Relaxed structures: amorphous Al0.9Zr0.1O0.94N0.4 on 4H-SiC

The learned potential PET-MAD made the insulator by melting and quenching. DFT then relaxed each cell, the stacks only partly.

A periodic stack with two interfaces, and hydrogen caps where the channel is cut (Al46C120H24N24O55Si120Zr5), relaxed in r2SCAN:
394
Lattice="9.2284 5.328 0 -9.2284 5.328 0 0 0 44.6747" pbc="T T T"
Si -1.535 2.646 0.037
Si -6.125 5.314 0.004
Si 6.183 5.323 0.045
Si 1.546 7.979 0.011
Si 4.608 2.663 0.053
Si 3.123 5.355 0.053
C 0.023 1.756 0.546
C -3.077 1.781 0.614
C -7.68 4.442 0.598
C -4.592 4.431 0.578
C -1.518 4.427 0.62
C 1.575 4.428 0.583
C -3.069 7.089 0.618
C 0.007 7.089 0.626
C 3.084 7.111 0.636
C -1.514 9.756 0.609
C 4.642 4.452 0.671
C -6.154 7.078 0.651
Si -3.082 1.78 2.508
Si 0.008 1.766 2.49
Si -7.693 4.443 2.498
Si -4.61 4.435 2.492
Si -1.537 4.438 2.513
Si 1.545 4.436 2.505
Si 4.622 4.444 2.534
Si -6.155 7.095 2.524
Si -3.073 7.099 2.507
Si -0.001 7.1 2.508
Si 3.079 7.106 2.514
Si -1.529 9.765 2.503
C -1.538 0.888 3.142
C 1.538 0.888 3.142
C -6.152 3.552 3.142
C -3.076 3.552 3.142
C 0 3.552 3.142
C 3.076 3.552 3.142
C 6.152 3.552 3.142
C -4.614 6.216 3.142
C -1.538 6.216 3.142
C 1.538 6.216 3.142
C 4.614 6.216 3.142
C 0 8.88 3.142
Si -1.538 0.888 5.036
Si 1.538 0.888 5.036
Si -6.152 3.552 5.036
Si -3.076 3.552 5.036
Si 0 3.552 5.036
Si 3.076 3.552 5.036
Si 6.152 3.552 5.036
Si -4.614 6.216 5.036
Si -1.538 6.216 5.036
Si 1.538 6.216 5.036
Si 4.614 6.216 5.036
Si 0 8.88 5.036
C -3.076 1.776 5.666
C 0 1.776 5.666
C 3.076 1.776 5.666
C -7.69 4.44 5.666
C -4.614 4.44 5.666
C -1.538 4.44 5.666
C 1.538 4.44 5.666
C 4.614 4.44 5.666
C 7.69 4.44 5.666
C -3.076 7.104 5.666
C 0 7.104 5.666
C 3.076 7.104 5.666
Si -3.076 1.776 7.554
Si 0 1.776 7.554
Si 3.076 1.776 7.554
Si -7.69 4.44 7.554
Si -4.614 4.44 7.554
Si -1.538 4.44 7.554
Si 1.538 4.44 7.554
Si 4.614 4.44 7.554
Si 7.69 4.44 7.554
Si -3.076 7.104 7.554
Si 0 7.104 7.554
Si 3.076 7.104 7.554
C 0 0 8.178
C -4.614 2.664 8.178
C -1.538 2.664 8.178
C 1.538 2.664 8.178
C 4.614 2.664 8.178
C -6.152 5.328 8.178
C -3.076 5.328 8.178
C 0 5.328 8.178
C 3.076 5.328 8.178
C 6.152 5.328 8.178
C -1.538 7.992 8.178
C 1.538 7.992 8.178
Si 0 0 10.071
Si -4.614 2.664 10.071
Si -1.538 2.664 10.071
Si 1.538 2.664 10.071
Si 4.614 2.664 10.071
Si -6.152 5.328 10.071
Si -3.076 5.328 10.071
Si 0 5.328 10.071
Si 3.076 5.328 10.071
Si 6.152 5.328 10.071
Si -1.538 7.992 10.071
Si 1.538 7.992 10.071
C -3.076 1.776 10.702
C 0 1.776 10.702
C 3.076 1.776 10.702
C -7.69 4.44 10.702
C -4.614 4.44 10.702
C -1.538 4.44 10.702
C 1.538 4.44 10.702
C 4.614 4.44 10.702
C 7.69 4.44 10.702
C -3.076 7.104 10.702
C 0 7.104 10.702
C 3.076 7.104 10.702
H -3.076 1.776 11.772
H 0 1.776 11.772
H 3.076 1.776 11.772
H -7.69 4.44 11.772
H -4.614 4.44 11.772
H -1.538 4.44 11.772
H 1.538 4.44 11.772
H 4.614 4.44 11.772
H 7.69 4.44 11.772
H -3.076 7.104 11.772
H 0 7.104 11.772
H 3.076 7.104 11.772
H -3.076 1.776 15.632
H 0 1.776 15.632
H 3.076 1.776 15.632
H -7.69 4.44 15.632
H -4.614 4.44 15.632
H -1.538 4.44 15.632
H 1.538 4.44 15.632
H 4.614 4.44 15.632
H 7.69 4.44 15.632
H -3.076 7.104 15.632
H 0 7.104 15.632
H 3.076 7.104 15.632
C -3.076 1.776 16.702
C 0 1.776 16.702
C 3.076 1.776 16.702
C -7.69 4.44 16.702
C -4.614 4.44 16.702
C -1.538 4.44 16.702
C 1.538 4.44 16.702
C 4.614 4.44 16.702
C 7.69 4.44 16.702
C -3.076 7.104 16.702
C 0 7.104 16.702
C 3.076 7.104 16.702
Si 0 0 17.333
Si -4.614 2.664 17.333
Si -1.538 2.664 17.333
Si 1.538 2.664 17.333
Si 4.614 2.664 17.333
Si -6.152 5.328 17.333
Si -3.076 5.328 17.333
Si 0 5.328 17.333
Si 3.076 5.328 17.333
Si 6.152 5.328 17.333
Si -1.538 7.992 17.333
Si 1.538 7.992 17.333
C 0 0 19.227
C -4.614 2.664 19.227
C -1.538 2.664 19.227
C 1.538 2.664 19.227
C 4.614 2.664 19.227
C -6.152 5.328 19.227
C -3.076 5.328 19.227
C 0 5.328 19.227
C 3.076 5.328 19.227
C 6.152 5.328 19.227
C -1.538 7.992 19.227
C 1.538 7.992 19.227
Si -3.076 1.776 19.85
Si 0 1.776 19.85
Si 3.076 1.776 19.85
Si -7.69 4.44 19.85
Si -4.614 4.44 19.85
Si -1.538 4.44 19.85
Si 1.538 4.44 19.85
Si 4.614 4.44 19.85
Si 7.69 4.44 19.85
Si -3.076 7.104 19.85
Si 0 7.104 19.85
Si 3.076 7.104 19.85
C -3.076 1.776 21.738
C 0 1.776 21.738
C 3.076 1.776 21.738
C -7.69 4.44 21.738
C -4.614 4.44 21.738
C -1.538 4.44 21.738
C 1.538 4.44 21.738
C 4.614 4.44 21.738
C 7.69 4.44 21.738
C -3.076 7.104 21.738
C 0 7.104 21.738
C 3.076 7.104 21.738
Si -1.538 0.888 22.369
Si 1.538 0.888 22.369
Si -6.152 3.552 22.369
Si -3.076 3.552 22.369
Si 0 3.552 22.369
Si 3.076 3.552 22.369
Si 6.152 3.552 22.369
Si -4.614 6.216 22.369
Si -1.538 6.216 22.369
Si 1.538 6.216 22.369
Si 4.614 6.216 22.369
Si 0 8.88 22.369
C -1.538 0.888 24.262
C 1.538 0.888 24.262
C -6.152 3.552 24.262
C -3.076 3.552 24.262
C 0 3.552 24.262
C 3.076 3.552 24.262
C 6.152 3.552 24.262
C -4.614 6.216 24.262
C -1.538 6.216 24.262
C 1.538 6.216 24.262
C 4.614 6.216 24.262
C 0 8.88 24.262
Si -3.079 1.781 24.916
Si -0.008 1.778 24.901
Si 3.067 1.777 24.856
Si -7.688 4.443 24.858
Si -4.609 4.438 24.926
Si -1.544 4.433 24.94
Si 1.522 4.445 24.887
Si 4.611 4.439 24.896
Si 7.691 4.441 24.866
Si -3.076 7.099 24.902
Si 0.003 7.096 24.911
Si 3.083 7.11 24.894
C 3.033 1.785 26.712
C 7.696 4.445 26.738
C -7.688 4.454 26.723
C -0.019 1.774 26.798
C -1.57 4.424 26.849
C 4.593 4.434 26.803
C 1.486 4.461 26.763
C -3.086 7.109 26.817
C 0.001 7.101 26.847
C 3.081 7.128 26.783
C 6.14 7.104 26.802
C -4.625 4.453 26.867
Si -9.217 5.323 27.338
Si -6.184 5.369 27.35
Si 1.498 2.698 27.356
Si 3.018 5.342 27.364
Si 6.169 5.329 27.392
Si -4.675 7.954 27.355
Si -1.543 8.023 27.358
Si 1.555 8.037 27.366
Si -4.594 2.66 27.515
Si -3.085 5.337 27.541
Si -0.053 5.292 27.522
Si -1.562 2.627 27.553
O 4.288 2.53 28.987
O 1.525 2.824 28.99
O -6.371 5.542 29.012
O 1.758 8.248 29.027
O 0.076 10.393 28.985
N 6.31 5.226 29.099
N 2.92 5.432 29.078
O -1.493 8.077 29.063
N -1.634 2.484 29.235
N -0.171 5.264 29.298
N -3.049 5.462 29.288
N 4.632 7.929 29.284
Al 3.008 7.183 29.849
Al 2.673 1.895 29.945
Al -1.569 6.428 29.853
Al -1.374 9.782 29.888
Zr 4.568 4.414 29.992
Al -7.63 4.555 30.045
Al 1.455 4.888 30.2
Al 6.249 6.91 30.244
Al -1.048 3.601 30.497
Zr -4.19 4.329 30.602
O -7.611 6.117 31.084
N 3.125 3.244 31.216
O -6.228 3.992 31.216
O 0.248 9.176 31.188
O 7.583 5.615 31.283
N 2.021 6.489 31.264
O -3.323 8.659 31.345
O 0.465 3.825 31.474
N 4.857 5.868 31.5
O -1.131 6.813 31.505
N -2.781 3.173 31.642
Al 0.575 7.448 31.737
O -4.837 6.047 31.907
Al -4.67 7.805 32.145
Al -6.508 5.496 32.367
Al 1.852 3.364 32.539
Al 6.202 4.845 32.476
Al 8.842 5.118 32.476
Al 3.364 6.226 32.549
Al -1.48 7.482 33.196
O 2.422 1.86 33.415
Al -3.252 2.438 33.412
N -1.564 9.294 33.371
N 0.356 7.333 33.538
O 4.805 3.508 33.65
O -7.437 4.718 33.74
N 2.291 4.894 33.675
O -0.174 1.022 33.79
O 6.382 6.073 33.824
O 4.145 7.433 33.771
N -2.67 6.584 34.241
Al 1.12 6.05 34.576
Al 1.041 8.658 34.591
Al 1.493 1.079 34.755
Al 3.504 4.127 34.77
N -2.277 3.383 34.862
Al -0.866 2.175 35.042
Al 7.455 4.862 34.974
Al -3.667 7.841 34.998
Al -1.927 5.195 35.093
O 2.014 7.386 35.48
O 0.754 2.5 35.59
Al 3.785 7.256 35.567
O -0.183 5.557 35.667
O -0.065 9.411 35.749
O 3.898 2.698 35.817
O 3.994 5.432 35.945
O 6.265 3.826 35.978
O 7.56 6.277 36.08
O -6.834 5.809 36.246
N -4.799 3.252 36.661
Al -2.995 3.514 36.782
O -2.313 5.206 36.904
Al 4.942 4.379 37.075
Al -6.023 4.494 37.221
Al 2.992 1.924 37.304
Al -0.712 5.908 37.348
Al 0.09 9.243 37.494
Al 7.329 6.214 37.799
O -0.83 7.645 37.897
O 1.783 8.998 38.093
O 4.032 3.323 38.159
O 5.826 5.357 38.234
O -5.276 5.857 38.159
N -2.18 2.679 38.338
O 8.651 5.255 38.348
O 1.708 2.533 38.534
O 0.177 5.097 38.634
Zr -0.195 3.029 39.222
Al -1.353 7.733 39.614
Al 3.115 3.369 39.667
Al -4.505 5.986 39.746
Al 2.016 8.257 39.737
Al -3.824 2.661 39.773
O 3.629 7.547 39.869
Al 5.888 5.012 39.976
O -2.916 6.812 40.01
O -2.009 9.202 40.353
O -4.28 4.357 40.482
Al 0.525 5.504 40.456
O -5.819 7.034 40.543
N 0.363 7.429 40.473
O 1.848 4.251 40.676
O -0.905 4.392 40.725
O -0.093 1.682 40.773
N 6.181 6.641 40.808
O -7.032 4.315 40.879
N 4.471 4.299 40.866
Zr -7.619 6.187 41.654
Zr -3.24 8.033 41.828
Al -5.482 3.913 41.879
Al -1.521 1.109 41.964
Al 4.774 6.202 42.107
Al 3.158 3.786 42.193
Al 0.073 8.513 42.154
Al -1.468 4.404 42.383
N -0.036 10.598 42.76
O 1.775 2.607 42.947
N 4.481 7.904 42.861
N -1.53 8.011 42.917
O -1.52 2.68 43.004
O -0.044 5.209 43.031
O -6.115 5.273 42.995
O -2.892 5.27 42.987
N 4.464 2.744 43.063
O 3.271 5.355 43.055
O 6.221 5.458 43.052
O 1.468 8.028 43.067
Si 1.587 2.645 44.644
Si -3.054 5.326 44.643
Si -1.536 7.971 44.635
Si 4.597 7.986 44.565
Si 0.007 10.615 44.561
Si 0.033 5.327 44.665

A periodic stack with two interfaces, and hydrogen caps where the channel is cut (Al46C120H24N24O55Si120Zr5), relaxed in r2SCAN:
394
Lattice="9.2284 5.328 0 -9.2284 5.328 0 0 0 44.6892" pbc="T T T"
Si -1.555 2.676 0.05
Si -0.05 5.318 0.034
Si 3.042 5.372 0.064
Si 6.183 5.354 0.058
Si 1.512 7.96 0.058
Si -0.003 10.62 0.062
C -4.647 4.428 0.517
C 0.02 1.766 0.597
C 1.515 4.449 0.617
C 4.604 4.465 0.598
C -6.144 7.1 0.61
C -3.099 7.115 0.59
C -0.048 7.098 0.628
C 3.069 7.121 0.639
C 1.528 9.738 0.644
C 7.679 4.438 0.675
C -1.563 4.456 0.668
C 6.137 7.101 0.66
Si 0.01 1.772 2.504
Si -4.622 4.434 2.466
Si -1.542 4.445 2.529
Si 1.531 4.439 2.518
Si 4.614 4.446 2.515
Si 7.689 4.439 2.541
Si -6.148 7.099 2.5
Si -3.08 7.104 2.503
Si -0.015 7.102 2.522
Si 3.079 7.111 2.525
Si 6.146 7.103 2.526
Si 1.541 9.762 2.52
C -1.538 0.888 3.142
C 1.538 0.888 3.142
C -6.152 3.552 3.142
C -3.076 3.552 3.142
C 0 3.552 3.142
C 3.076 3.552 3.142
C 6.152 3.552 3.142
C -4.614 6.216 3.142
C -1.538 6.216 3.142
C 1.538 6.216 3.142
C 4.614 6.216 3.142
C 0 8.88 3.142
Si -1.538 0.888 5.036
Si 1.538 0.888 5.036
Si -6.152 3.552 5.036
Si -3.076 3.552 5.036
Si 0 3.552 5.036
Si 3.076 3.552 5.036
Si 6.152 3.552 5.036
Si -4.614 6.216 5.036
Si -1.538 6.216 5.036
Si 1.538 6.216 5.036
Si 4.614 6.216 5.036
Si 0 8.88 5.036
C -3.076 1.776 5.666
C 0 1.776 5.666
C 3.076 1.776 5.666
C -7.69 4.44 5.666
C -4.614 4.44 5.666
C -1.538 4.44 5.666
C 1.538 4.44 5.666
C 4.614 4.44 5.666
C 7.69 4.44 5.666
C -3.076 7.104 5.666
C 0 7.104 5.666
C 3.076 7.104 5.666
Si -3.076 1.776 7.554
Si 0 1.776 7.554
Si 3.076 1.776 7.554
Si -7.69 4.44 7.554
Si -4.614 4.44 7.554
Si -1.538 4.44 7.554
Si 1.538 4.44 7.554
Si 4.614 4.44 7.554
Si 7.69 4.44 7.554
Si -3.076 7.104 7.554
Si 0 7.104 7.554
Si 3.076 7.104 7.554
C 0 0 8.178
C -4.614 2.664 8.178
C -1.538 2.664 8.178
C 1.538 2.664 8.178
C 4.614 2.664 8.178
C -6.152 5.328 8.178
C -3.076 5.328 8.178
C 0 5.328 8.178
C 3.076 5.328 8.178
C 6.152 5.328 8.178
C -1.538 7.992 8.178
C 1.538 7.992 8.178
Si 0 0 10.071
Si -4.614 2.664 10.071
Si -1.538 2.664 10.071
Si 1.538 2.664 10.071
Si 4.614 2.664 10.071
Si -6.152 5.328 10.071
Si -3.076 5.328 10.071
Si 0 5.328 10.071
Si 3.076 5.328 10.071
Si 6.152 5.328 10.071
Si -1.538 7.992 10.071
Si 1.538 7.992 10.071
C -3.076 1.776 10.702
C 0 1.776 10.702
C 3.076 1.776 10.702
C -7.69 4.44 10.702
C -4.614 4.44 10.702
C -1.538 4.44 10.702
C 1.538 4.44 10.702
C 4.614 4.44 10.702
C 7.69 4.44 10.702
C -3.076 7.104 10.702
C 0 7.104 10.702
C 3.076 7.104 10.702
H -3.076 1.776 11.772
H 0 1.776 11.772
H 3.076 1.776 11.772
H -7.69 4.44 11.772
H -4.614 4.44 11.772
H -1.538 4.44 11.772
H 1.538 4.44 11.772
H 4.614 4.44 11.772
H 7.69 4.44 11.772
H -3.076 7.104 11.772
H 0 7.104 11.772
H 3.076 7.104 11.772
H -3.076 1.776 15.632
H 0 1.776 15.632
H 3.076 1.776 15.632
H -7.69 4.44 15.632
H -4.614 4.44 15.632
H -1.538 4.44 15.632
H 1.538 4.44 15.632
H 4.614 4.44 15.632
H 7.69 4.44 15.632
H -3.076 7.104 15.632
H 0 7.104 15.632
H 3.076 7.104 15.632
C -3.076 1.776 16.702
C 0 1.776 16.702
C 3.076 1.776 16.702
C -7.69 4.44 16.702
C -4.614 4.44 16.702
C -1.538 4.44 16.702
C 1.538 4.44 16.702
C 4.614 4.44 16.702
C 7.69 4.44 16.702
C -3.076 7.104 16.702
C 0 7.104 16.702
C 3.076 7.104 16.702
Si 0 0 17.333
Si -4.614 2.664 17.333
Si -1.538 2.664 17.333
Si 1.538 2.664 17.333
Si 4.614 2.664 17.333
Si -6.152 5.328 17.333
Si -3.076 5.328 17.333
Si 0 5.328 17.333
Si 3.076 5.328 17.333
Si 6.152 5.328 17.333
Si -1.538 7.992 17.333
Si 1.538 7.992 17.333
C 0 0 19.227
C -4.614 2.664 19.227
C -1.538 2.664 19.227
C 1.538 2.664 19.227
C 4.614 2.664 19.227
C -6.152 5.328 19.227
C -3.076 5.328 19.227
C 0 5.328 19.227
C 3.076 5.328 19.227
C 6.152 5.328 19.227
C -1.538 7.992 19.227
C 1.538 7.992 19.227
Si -3.076 1.776 19.85
Si 0 1.776 19.85
Si 3.076 1.776 19.85
Si -7.69 4.44 19.85
Si -4.614 4.44 19.85
Si -1.538 4.44 19.85
Si 1.538 4.44 19.85
Si 4.614 4.44 19.85
Si 7.69 4.44 19.85
Si -3.076 7.104 19.85
Si 0 7.104 19.85
Si 3.076 7.104 19.85
C -3.076 1.776 21.738
C 0 1.776 21.738
C 3.076 1.776 21.738
C -7.69 4.44 21.738
C -4.614 4.44 21.738
C -1.538 4.44 21.738
C 1.538 4.44 21.738
C 4.614 4.44 21.738
C 7.69 4.44 21.738
C -3.076 7.104 21.738
C 0 7.104 21.738
C 3.076 7.104 21.738
Si -1.538 0.888 22.369
Si 1.538 0.888 22.369
Si -6.152 3.552 22.369
Si -3.076 3.552 22.369
Si 0 3.552 22.369
Si 3.076 3.552 22.369
Si 6.152 3.552 22.369
Si -4.614 6.216 22.369
Si -1.538 6.216 22.369
Si 1.538 6.216 22.369
Si 4.614 6.216 22.369
Si 0 8.88 22.369
C -1.538 0.888 24.262
C 1.538 0.888 24.262
C -6.152 3.552 24.262
C -3.076 3.552 24.262
C 0 3.552 24.262
C 3.076 3.552 24.262
C 6.152 3.552 24.262
C -4.614 6.216 24.262
C -1.538 6.216 24.262
C 1.538 6.216 24.262
C 4.614 6.216 24.262
C 0 8.88 24.262
Si -3.072 1.774 24.899
Si 0.006 1.77 24.898
Si -4.615 4.441 24.895
Si -1.539 4.434 24.895
Si 1.546 4.434 24.879
Si 4.615 4.443 24.861
Si -6.155 7.096 24.88
Si -3.068 7.107 24.893
Si 0.013 7.112 24.901
Si 3.071 7.109 24.913
Si -1.536 9.758 24.886
Si 1.54 9.762 24.922
C 4.628 4.447 26.72
C -3.059 1.768 26.802
C 0.022 1.756 26.773
C -4.601 4.442 26.782
C -1.532 4.43 26.8
C 1.566 4.426 26.753
C -6.138 7.09 26.756
C -3.055 7.112 26.796
C 0.041 7.106 26.793
C 3.086 7.118 26.816
C -1.536 9.735 26.759
C 1.544 9.759 26.831
Si 4.612 2.683 27.302
Si 0.028 5.317 27.303
Si 6.167 5.303 27.342
Si -1.505 2.635 27.442
Si 1.564 2.649 27.409
Si -4.592 2.67 27.404
Si -6.141 5.328 27.45
Si -3.069 5.334 27.392
Si 3.114 5.334 27.401
Si -0.033 10.627 27.422
Si -1.488 7.966 27.462
Si 1.566 8.002 27.558
O -1.369 2.545 29.048
O 4.485 2.791 28.962
O 6.142 5.117 28.997
O 0.187 5.344 28.964
O -3.159 5.399 29.048
O -4.636 2.779 29.052
N 3.178 5.319 29.126
N 1.617 2.68 29.165
N 9.074 5.261 29.152
N -6.128 5.378 29.204
N -1.377 7.885 29.206
N 1.584 8.029 29.377
Al 1.581 4.522 29.772
Al -0.003 1.75 29.881
Al -5.953 7.157 29.915
Al 4.736 4.429 29.996
Al 7.484 4.35 30.005
Al -7.734 4.654 29.964
Al 0.12 6.846 30.01
Al -4.483 4.468 30.056
Al -2.746 6.974 30.23
Al 3.342 7.108 30.193
O -3.157 8.707 30.837
O -4.381 6.314 30.9
O -0.018 3.127 31.212
O -5.536 3.379 31.189
O -1.289 6.133 31.151
N 0.981 0.661 31.328
N 1.467 5.808 31.255
N 4.407 5.716 31.39
N 3.172 2.926 31.63
O -3.033 4.085 31.567
Al -1.274 4.36 31.641
O 7.468 5.37 31.635
Al 1.459 2.27 31.976
Al 2.977 4.87 32.151
Al 5.896 5.622 32.483
Al -4.762 6.942 32.502
Al -4.485 3.552 32.591
Al -0.329 0.263 32.678
Al 0.715 6.032 32.962
O -3.502 2.037 33.128
O -0.3 4.561 33.297
O -5.069 5.329 33.279
O 0.364 9.604 33.508
O -3.376 7.359 33.559
O 1.491 2.311 33.695
N 2.256 5.329 33.873
O -0.459 7.006 33.977
O 3.58 8.314 33.973
N 5.426 4.867 34.182
Al -2.099 6.212 34.226
N -0.97 1.329 34.285
Al -2.334 2.574 34.374
Al 1.144 3.907 34.353
O -2.567 4.396 34.506
Zr 4.141 6.393 34.624
Al -5.82 4.589 34.687
Al -0.171 8.612 34.766
Al -3.448 8.481 35.048
Al 0.721 1.39 35.118
O -6.953 5.703 35.413
O -1.736 9.082 35.548
N -3.272 1.995 35.867
O 1.208 8.53 35.92
N 1.048 3.099 36.021
N -2.65 6.63 35.957
O 4.222 3.271 36.179
Al -3.17 4.856 36.164
Zr 7.346 5.744 36.222
O -4.854 4.253 36.259
O 0.132 0.326 36.548
Al 2.692 2.488 36.844
N 3.463 6.506 36.787
Al -7.589 4.824 36.971
Al 1.765 7.282 37.044
Al 4.729 7.921 37.091
O 0.432 6.054 37.154
Al -1.383 6.376 37.266
Al 0.809 4.285 37.395
O -1.86 4.593 37.413
Al 3.944 4.741 37.368
O -6.695 6.271 37.841
N 2.532 3.928 38.118
N -1.863 1.101 38.28
O 5.449 4.5 38.284
O 1.865 8.642 38.26
O -1.542 7.706 38.429
N -3.982 3.196 38.747
Zr -1.817 3.003 38.901
O 0.128 3.695 38.936
Al -3.194 8.249 39.002
O -4.238 6.94 39.206
Al -5.817 6.339 39.37
Al 6.431 5.485 39.505
Al 1.71 3.594 39.699
Al -0.696 8.423 39.859
Al 1.946 8.512 40.086
O -5.998 4.806 40.251
N -2.34 9.18 40.42
O 2.442 2.131 40.451
Zr -4.352 3.587 40.583
N 0.594 9.684 40.634
O -2.295 4.044 40.717
O 3.28 7.448 40.747
O 5.917 6.678 40.848
N 0.344 7.241 40.767
O -0.505 1.514 40.995
O 1.772 4.628 41.087
O 4.431 4.583 41.295
Zr -7.973 6.026 41.582
Al 4.258 6.322 41.813
Al 1.102 6.079 41.909
Al -1.9 1.372 42.035
Al 3.03 3.742 42.133
Al 5.983 3.791 42.055
Al 0.044 8.681 42.204
Al -1.674 4.39 42.34
O 1.789 2.746 43.029
O 4.629 2.889 43.011
O -2.973 5.34 43.031
O -0.148 5.292 43.013
O -6.504 5.398 43.003
O 6.337 5.353 43.047
O 4.603 7.688 42.978
O -1.615 8.232 43.007
N -1.648 2.767 43.093
O 2.934 5.451 43.071
O 1.327 7.768 43.104
O -0.031 10.41 43.104
Si -6.217 5.329 44.594
Si 4.618 7.954 44.606
Si 1.567 2.669 44.659
Si 4.6 2.674 44.68
Si -3.101 5.333 44.65
Si -1.578 8.017 44.683
